Relaxed structures from a DFT study of the reaction O-SiH3* + H2O2 → O-SiH2(OOH)* + H2 (co-reactant's ligand exchange; following O-H* + SiH3(NiPr2) → O-SiH3* + HNiPr2; the grafted Si is bonded to one O of the surface) on α-cristobalite SiO2(101) with 4.9 single silanols per nm²

They can include metastable forms and reference structures, such as a clean host or a free molecule. Learned potentials proposed many of the starting structures, and made any amorphous part.

A slab (H18O66Si33), relaxed in r2SCAN+rVV10 with the first 40 atoms held:
117
Lattice="12.8567 0 0 -2.0524 12.6918 0 0 0 25" pbc="T T F"
H 7.08 2.814 6
H 3.353 5.987 6
H -0.375 9.16 6
H 8.755 12.333 6
H 1.73 0.184 6.474
H 10.859 3.357 6.474
H 7.132 6.53 6.474
H 3.405 9.703 6.474
O 5.86 1.102 7.332
O 2.133 4.275 7.332
O 11.262 7.448 7.332
O 7.535 10.621 7.332
Si 6.589 2.542 7.355
Si 2.862 5.715 7.355
Si -0.866 8.888 7.355
Si 8.264 12.061 7.355
Si 2.254 0.294 7.843
O 9.266 0.518 7.774
Si 11.383 3.467 7.843
O 5.539 3.691 7.774
Si 7.656 6.64 7.843
O 1.812 6.864 7.774
Si 3.929 9.813 7.843
O 10.942 10.037 7.774
O 0 2.816 7.898
O 9.129 5.989 7.898
O 5.402 9.162 7.898
O 1.675 12.335 7.898
Si 5.232 0.017 8.345
O 2.383 1.84 8.29
Si 1.505 3.19 8.345
O 11.512 5.013 8.29
Si 10.634 6.363 8.345
O 7.785 8.186 8.29
Si 6.907 9.536 8.345
O 4.058 11.358 8.29
O 7.806 2.577 8.414
O 4.078 5.75 8.414
O 0.351 8.923 8.414
O 9.48 12.096 8.414
Si 10.774 11.237 8.846
Si 9.108 1.72 8.851
O 10.408 2.677 8.864
Si 5.378 4.893 8.854
O 6.68 5.848 8.863
Si 1.65 8.064 8.853
O 2.951 9.022 8.864
O -0.773 12.186 8.867
O 5.237 0.633 9.838
O 1.536 3.825 9.827
O 10.674 7.011 9.82
O 6.922 10.185 9.823
O 1.462 7.483 10.349
O 10.517 10.655 10.329
O 8.942 1.142 10.351
O 5.201 4.325 10.357
O 9.258 5.307 11.215
O 5.518 8.491 11.236
Si 4.625 0.405 11.312
O 0.173 2.106 11.259
Si 0.907 3.55 11.284
Si 10.023 6.733 11.263
Si 6.294 9.91 11.279
O 1.799 11.674 11.342
O -0.142 4.727 11.639
O 8.987 7.917 11.618
O 3.616 1.607 11.679
O 5.267 11.094 11.676
Si 11.072 10.805 11.837
Si 9.464 1.344 11.872
Si 5.713 4.524 11.883
Si 1.961 7.663 11.879
O -0.315 10.146 11.925
O 10.934 0.723 12.093
O 7.187 3.905 12.093
O 3.443 7.063 12.087
O 9.575 2.906 12.261
O 5.832 6.087 12.275
O 2.065 9.223 12.29
O -1.616 12.355 12.263
O 5.831 0.446 12.391
Si 12.485 1.06 12.379
O 2.075 3.602 12.399
Si 8.731 4.278 12.357
O 11.19 6.75 12.383
Si 4.98 7.454 12.367
O 7.474 9.93 12.383
Si 1.183 10.57 12.351
O 8.423 0.562 12.829
Si 3.398 2.76 12.804
O 4.682 3.742 12.848
Si -0.357 5.88 12.758
O 0.93 6.857 12.83
Si 8.775 9.047 12.758
O 10.067 10.02 12.834
Si 5.093 12.274 12.767
O 8.936 4.973 13.816
O 5.147 8.155 13.829
O 1.215 11.177 13.838
O -0.165 1.709 13.855
H 0.729 1.665 14.22
H 9.824 4.899 14.191
O -0.723 5.214 14.197
H 6.033 8.124 14.212
O 8.42 8.345 14.182
O 3.05 2.13 14.251
H 8.78 7.468 14.347
O 4.833 11.666 14.26
H 4.816 10.709 14.369
H -0.237 4.431 14.47
H 3.686 1.558 14.714
H 3.526 12.601 15.13
Si 0.854 11.394 15.402
H -0.142 12.478 15.497
O 4.807 0.306 15.592
H 0.424 10.144 16.058
O 2.234 11.789 16.24

A slab (H18O66Si33), relaxed in r2SCAN+rVV10 with the first 40 atoms held:
117
Lattice="12.8567 0 0 -2.0524 12.6918 0 0 0 25" pbc="T T F"
H 7.08 2.814 6
H 3.353 5.987 6
H -0.375 9.16 6
H 8.755 12.333 6
H 1.73 0.184 6.474
H 10.859 3.357 6.474
H 7.132 6.53 6.474
H 3.405 9.703 6.474
O 5.86 1.102 7.332
O 2.133 4.275 7.332
O 11.262 7.448 7.332
O 7.535 10.621 7.332
Si 6.589 2.542 7.355
Si 2.862 5.715 7.355
Si -0.866 8.888 7.355
Si 8.264 12.061 7.355
Si 2.254 0.294 7.843
O 9.266 0.518 7.774
Si 11.383 3.467 7.843
O 5.539 3.691 7.774
Si 7.656 6.64 7.843
O 1.812 6.864 7.774
Si 3.929 9.813 7.843
O 10.942 10.037 7.774
O 0 2.816 7.898
O 9.129 5.989 7.898
O 5.402 9.162 7.898
O 1.675 12.335 7.898
Si 5.232 0.017 8.345
O 2.383 1.84 8.29
Si 1.505 3.19 8.345
O 11.512 5.013 8.29
Si 10.634 6.363 8.345
O 7.785 8.186 8.29
Si 6.907 9.536 8.345
O 4.058 11.358 8.29
O 7.806 2.577 8.414
O 4.078 5.75 8.414
O 0.351 8.923 8.414
O 9.48 12.096 8.414
Si 9.111 1.723 8.84
Si 10.774 11.238 8.845
O 10.409 2.68 8.862
Si 5.377 4.891 8.85
O 6.678 5.848 8.863
Si 1.648 8.062 8.852
O 2.95 9.021 8.866
O -0.772 12.185 8.866
O 1.559 3.85 9.813
O 10.66 7.024 9.816
O 6.9 10.157 9.84
O 5.264 0.601 9.859
O 8.967 1.13 10.333
O 5.197 4.282 10.335
O 1.453 7.46 10.338
O 10.507 10.671 10.329
O 0.215 2.112 11.212
O 9.223 5.385 11.245
Si 4.665 0.376 11.34
Si 0.93 3.563 11.263
Si 10.029 6.786 11.279
Si 6.323 9.934 11.331
O 5.5 8.546 11.377
O 1.838 11.652 11.391
O -0.133 4.716 11.631
O 3.659 1.587 11.694
O 9.031 7.992 11.656
O 5.343 11.167 11.725
Si 9.535 1.408 11.821
Si 5.747 4.499 11.844
O -0.291 10.138 11.843
Si -1.746 10.829 11.818
Si 1.974 7.619 11.863
O 7.212 3.849 12.033
O 3.454 7.005 12.034
O 10.983 0.745 12.067
O 9.665 2.976 12.146
O 5.877 6.067 12.18
O -1.549 12.383 12.225
Si 12.538 1.074 12.339
Si 8.736 4.289 12.335
O 2.073 9.18 12.27
Si 1.189 10.52 12.346
O 2.104 3.599 12.376
O 11.221 6.76 12.369
Si 4.982 7.394 12.4
O 7.525 9.972 12.405
O 5.84 0.403 12.465
O 8.481 0.699 12.819
Si 3.429 2.771 12.778
O 4.717 3.74 12.839
Si -0.35 5.865 12.756
O 0.953 6.821 12.83
Si 8.84 9.116 12.813
Si 5.19 12.366 12.792
O 10.125 10.095 12.86
O -0.118 1.744 13.812
O 8.846 4.871 13.84
O 5.213 7.838 13.935
O 1.092 11.08 13.857
H 0.779 1.718 14.17
O 3.065 2.153 14.242
H 9.724 5.075 14.183
O -0.714 5.178 14.183
H -0.373 4.293 14.349
O 8.677 8.485 14.288
O 5.137 11.807 14.341
H 4.548 8.388 14.386
H 7.879 7.977 14.465
H 3.741 1.649 14.703
O 3.541 9.795 14.786
H 5.934 11.993 14.844
H 4.185 10.538 14.874
Si 1.626 11.271 15.366
H 2.415 12.529 15.4
O 2.591 10.012 15.877
H 0.523 11.281 16.343
